Relaxed structures from a DFT study of these cases:
- the reaction In* + F* + CH3OH(g) → In(OCH3)* + HF(g) at a top In atom (originally bonded to 3 O and 3 F) on fluorinated bixbyite In2O3(111), with 3.4 F per nm²
- the reaction In(OCH3)* + 2 F* → In vacancy + InF2(OCH3)(g) at a top In atom (originally bonded to 3 O and 3 F) on fluorinated bixbyite In2O3(111), with 3.4 F per nm²
- the reaction In* + 3 F* → In vacancy + InF3(g) at a top In atom (originally bonded to 3 O and 3 F) on fluorinated bixbyite In2O3(111), with 3.4 F per nm²
- the reaction In* + 3 F* + CH3OH(g) → In vacancy + InF2(OCH3)(g) + HF(g) at a top In atom (originally bonded to 3 O and 3 F) on fluorinated bixbyite In2O3(111), with 3.4 F per nm²
- gaseous InF2(OCH3)
- the reaction In* + F* + Si(CH3)3(OCH3)(g) → In(OCH3)* + SiF(CH3)3(g) at a top In atom (originally bonded to 3 O and 3 F) on fluorinated bixbyite In2O3(111), with 3.4 F per nm²
- the reaction In* + 3 F* + Si(CH3)3(OCH3)(g) → In vacancy + InF2(OCH3)(g) + SiF(CH3)3(g) at a top In atom (originally bonded to 3 O and 3 F) on fluorinated bixbyite In2O3(111), with 3.4 F per nm²
- a top In atom (originally bonded to 3 O and 3 F) carrying 1 OCH3 (the surface has 1 F fewer) on fluorinated bixbyite In2O3(111), with 3.4 F per nm²

They can include metastable forms and reference structures, such as a clean host or a free molecule. Learned potentials proposed many of the starting structures, and made any amorphous part.

A slab (1 C, 11 F, 3 H, 48 In and 67 O atoms), relaxed in r2SCAN+rVV10 with the first 43 atoms held:
130
Lattice="14.3236 0 0 -7.1618 12.4046 0 0 0 27.5" pbc="T T F"
F 4.151 0.143 6.001
F 12.12 3.526 6
F 5.206 8.733 6
F -0.077 6.39 6.285
F 1.662 9.144 6.285
F -1.592 9.274 6.285
O 3.451 6.006 6.653
O -3.689 6.41 6.653
O 0.23 12.391 6.653
O 8.844 3.03 6.839
O 5.36 3.228 6.839
O 7.274 6.145 6.839
O 10.521 0.148 6.889
O 2.026 3.216 6.889
O 8.93 9.039 6.889
In -1.907 5.341 7.19
In 3.485 8.084 7.189
In -1.586 11.382 7.19
In 3.672 1.929 7.34
In 7.034 1.99 7.258
In 10.812 2.217 7.339
In 9.079 5.097 7.258
In 5.366 5.315 7.258
In 6.993 8.256 7.339
In -0.003 8.269 7.433
In 1.715 5.209 7.535
In -3.512 8.311 7.535
In 1.789 11.287 7.535
In 0.351 2.24 7.654
In -5.401 10.977 7.653
In 5.042 11.591 7.654
O 1.878 0.639 7.798
O 12.827 1.309 7.797
O 6.772 10.455 7.797
O -0.246 4.362 8.107
O 3.502 10.012 8.106
O -3.265 10.432 8.107
O 5.278 0.785 8.201
O 11.001 4.179 8.202
O 5.2 7.438 8.201
O -1.668 7.31 8.318
O 1.661 7.307 8.317
O -0.001 10.191 8.318
O 7.312 2.245 9.33
O 5.449 4.947 9.33
O 8.719 5.212 9.332
O 10.555 1.845 9.538
O 3.481 2.341 9.533
O 7.444 8.217 9.536
O 1.933 4.873 9.708
O -3.913 8.286 9.705
O 1.971 11.644 9.707
O 0.29 2.023 9.83
O -5.56 11.137 9.829
O 5.259 11.65 9.834
In 2.06 0.868 10.149
In 5.418 1.283 10.211
In 12.54 1.35 10.159
In 10.495 4.053 10.209
In 5.563 7.064 10.208
In 6.881 10.184 10.151
In -0.002 4.137 10.312
In -3.579 10.332 10.307
In 3.574 10.337 10.311
In 7.16 4.134 10.369
In 8.757 1.205 10.467
In 3.824 4.214 10.464
In 1.781 6.92 10.471
In 8.896 6.986 10.472
In -2.064 7.396 10.47
In 0.274 10.488 10.469
O -0.298 6.247 10.789
O 1.894 9.024 10.79
O -1.598 9.528 10.782
O -1.929 3.395 10.935
O 5.177 9.038 10.928
O -3.262 12.373 10.936
O 6.878 0.044 11.129
O 10.838 5.935 11.132
O 3.759 6.42 11.127
O 5.598 3.04 11.382
O 8.886 3.328 11.382
O 6.994 6.034 11.383
O 1.658 0.981 12.279
O 12.663 0.957 12.31
O 7.163 10.478 12.286
O 9.123 0.846 12.469
O 0.25 3.93 12.518
O 3.331 4.073 12.465
O 9.021 7.484 12.478
O -3.881 10.197 12.487
O 3.628 10.662 12.516
O 1.487 6.968 12.827
O -1.874 7.627 12.829
O 0.377 10.21 12.829
In -0.356 6.032 12.973
In 2.11 9.084 12.973
In -1.767 9.692 12.964
In -1.708 3.059 13.101
In 5.362 9.397 13.094
In -3.686 12.334 13.107
In -7.149 12.397 13.171
In 7.328 0.008 13.323
In 3.501 6.045 13.322
In 10.643 6.351 13.326
In 10.843 0.182 13.444
In 1.895 2.92 13.435
In 8.741 9.311 13.45
In 8.957 2.957 13.462
In 5.233 3.157 13.462
In 7.275 6.285 13.464
O 3.79 8.126 13.747
O -2.026 5.055 13.752
O -1.785 11.623 13.754
O 7.051 2.111 13.879
O 8.959 5.054 13.879
O 5.461 5.23 13.877
O 3.658 1.835 14.019
O 10.891 2.256 14.01
O 6.912 8.306 14.013
F 0.077 1.886 14.349
F 5.496 11.503 14.34
O -5.533 11.412 14.376
F 2.179 4.75 14.64
F 1.957 11.913 14.643
F -4.135 8.155 14.657
C -5.493 11.582 15.81
H 1.87 0.223 16.05
H -4.698 10.961 16.228
H -6.448 11.287 16.249

A molecule (1 C, 2 F, 3 H, 1 In and 1 O atoms), relaxed in r2SCAN+rVV10:
8
pbc="F F F"
In -1.165 -0.985 0.429
F -1.224 -0.237 2.221
F -2.42 -2.411 0.098
O 0.097 -0.278 -0.898
C 0.991 0.767 -0.52
H 1.544 1.047 -1.419
H 1.709 0.444 0.239
H 0.468 1.653 -0.149

A molecule (2 C, 4 F, 6 H, 2 In and 2 O atoms), relaxed in r2SCAN+rVV10:
16
pbc="F F F"
In -0.633 -0.535 -1.39
F -2.471 -0.087 -1.814
F 0.47 -1.597 -2.579
O -0.696 -0.941 0.678
C -1.926 -1.265 1.361
H -2.049 -0.618 2.229
H -2.773 -1.115 0.69
H -1.888 -2.307 1.68
In 0.637 0.529 1.393
F 2.476 0.082 1.812
F -0.462 1.59 2.586
O 0.697 0.937 -0.676
C 1.923 1.269 -1.363
H 2.071 0.592 -2.204
H 1.857 2.296 -1.723
H 2.768 1.17 -0.681
